Relaxed surfaces of BaCd2O3 (P-3m1)

Miller indices refer to the conventional cell with roughly a = 3.5 Å, c = 8.8 Å. A slab's termination, or an adsorbate's site, needn't be the most stable one. Unless it was free, the lattice is the bulk crystal's, which may come from another functional.

A (10-12) slab (5 Ba, 10 Cd and 15 O atoms), relaxed in r2SCAN with the first 6 atoms held:
30
Lattice="3.5447 0 0 0 10.4331 0 0 0 26.0406" pbc="T T F"
O 1.772 1.254 12.864
Cd 0 10.051 12.939
Ba 0 3.207 13.02
O 1.772 8.424 13.02
Cd 0 6.797 13.102
O 1.772 5.161 13.177
Ba 0.298 6.86 7.627
O 2.226 4.975 7.914
Cd 3.214 3.031 8.148
O 2.027 8.783 8.073
O 1.357 1.6 8.188
Cd 0.147 10.205 8.282
Ba 1.701 5.063 10.429
Cd 1.69 1.402 10.537
O 3.402 3.025 10.451
O 0.008 6.989 10.463
Cd 1.825 8.521 10.584
O 0.035 10.147 10.601
O 3.51 6.701 15.44
Cd 1.855 5.012 15.504
Cd 1.72 8.327 15.457
Ba 1.844 1.351 15.612
O 0.143 3.39 15.59
O 3.537 9.858 15.577
Cd 3.397 6.643 17.759
Cd 0.33 3.384 17.892
O 2.188 4.815 17.853
O 1.518 8.065 17.967
O 1.318 1.44 18.126
Ba 3.246 9.988 18.413
